Relaxed crystal structures

Ni3(BO3)2 (Pnnm), relaxed in r2SCAN+U:
{"group": "Pnnm", "cell": {"a": 4.467, "b": 5.409, "c": 8.311}, "sites": [["Ni", "2a", 0, 0, 0], ["Ni", "4f", 0.5, 0, 0.3163], ["B", "4g", 0.5422, 0.2539, 0], ["O", "4g", 0.2468, 0.3237, 0], ["O", "8h", 0.7007, 0.2018, 0.1402]]}

Ni3(BO3)2 (Pnnm), relaxed in HSE06:
{"group": "Pnnm", "cell": {"a": 4.454, "b": 5.409, "c": 8.312}, "sites": [["Ni", "2a", 0, 0, 0], ["Ni", "4f", 0.5, 0, 0.3163], ["B", "4g", 0.5425, 0.2537, 0], ["O", "4g", 0.2469, 0.3238, 0], ["O", "8h", 0.7008, 0.2011, 0.1398]]}

Ni2SiO4 (Pnma), relaxed in r2SCAN+U:
{"group": "Pbnm", "cell": {"a": 4.736, "b": 10.139, "c": 5.92}, "sites": [["Ni", "4a", 0, 0, 0], ["Ni", "4c", 0.9928, 0.2732, 0.25], ["Si", "4c", 0.4267, 0.0942, 0.25], ["O", "4c", 0.7682, 0.0935, 0.25], ["O", "4c", 0.2172, 0.445, 0.25], ["O", "8d", 0.2745, 0.1629, 0.03]]}

MgNiO2 (P2/m), relaxed in r2SCAN+U:
{"group": "P2/m", "cell": {"a": 5.918, "b": 5.941, "c": 8.392, "beta": 90.32}, "sites": [["Ni", "1a", 0, 0, 0], ["Ni", "1c", 0, 0, 0.5], ["Ni", "1d", 0.5, 0, 0], ["Ni", "1f", 0, 0.5, 0.5], ["Ni", "4o", 0.2516, 0.2501, 0.2499], ["Mg", "1e", 0.5, 0.5, 0], ["Mg", "1h", 0.5, 0.5, 0.5], ["Mg", "1g", 0.5, 0, 0.5], ["Mg", "1b", 0, 0.5, 0], ["Mg", "4o", 0.2473, 0.2489, 0.7499], ["O", "2m", 0.0005, 0, 0.2501], ["O", "2m", 0.5035, 0, 0.251], ["O", "2n", -0.0006, 0.5, 0.249], ["O", "2n", 0.5043, 0.5, 0.25], ["O", "4o", 0.2497, 0.2519, -0.0011], ["O", "4o", 0.2517, 0.2497, 0.5009]]}

CaNi2(BO3)2 (Pnnm), relaxed in r2SCAN+U:
{"group": "Pnnm", "cell": {"a": 4.677, "b": 5.72, "c": 8.121}, "sites": [["Ca", "2a", 0, 0, 0], ["Ni", "4f", 0.5, 0, 0.3152], ["B", "4g", 0.5273, 0.2754, 0], ["O", "4g", 0.2436, 0.3433, 0], ["O", "8h", 0.6704, 0.2262, 0.1459]]}

ZnNi2(BO3)2 (Pnnm), relaxed in r2SCAN+U:
{"group": "Pnnm", "cell": {"a": 4.501, "b": 5.434, "c": 8.302}, "sites": [["Zn", "2a", 0, 0, 0], ["Ni", "4f", 0.5, 0, 0.3164], ["B", "4g", 0.541, 0.2566, 0], ["O", "4g", 0.2468, 0.3252, 0], ["O", "8h", 0.6966, 0.2054, 0.141]]}

MgNi2(BO3)2 (Pnn2), relaxed in r2SCAN+U:
{"group": "Pnn2", "cell": {"a": 4.472, "b": 5.406, "c": 8.356}, "sites": [["Ni", "2a", 0, 0, 0], ["Ni", "2b", 0.5, 0, 0.3159], ["Mg", "2b", 0.5, 0, 0.6851], ["B", "4c", 0.5429, 0.2542, -0.0003], ["O", "4c", 0.2478, 0.3242, 0.0011], ["O", "4c", 0.7011, 0.2024, 0.1391], ["O", "4c", 0.6994, 0.2031, 0.8598]]}

MgNi2(BO3)2 (P2/m), relaxed in r2SCAN+U:
{"group": "P2/m", "cell": {"a": 5.406, "b": 8.363, "c": 4.47, "beta": 90.19}, "sites": [["Ni", "1a", 0, 0, 0], ["Ni", "1h", 0.5, 0.5, 0.5], ["Ni", "2k", 0, 0.3158, 0.5], ["Mg", "2j", 0.5, 0.1856, 0], ["B", "2m", 0.253, 0, 0.5418], ["B", "2n", 0.7556, 0.5, 0.9563], ["O", "2m", 0.3255, 0, 0.2486], ["O", "2n", 0.8237, 0.5, 0.2537], ["O", "4o", 0.2022, 0.1392, 0.7013], ["O", "4o", 0.7033, 0.3602, 0.801]]}
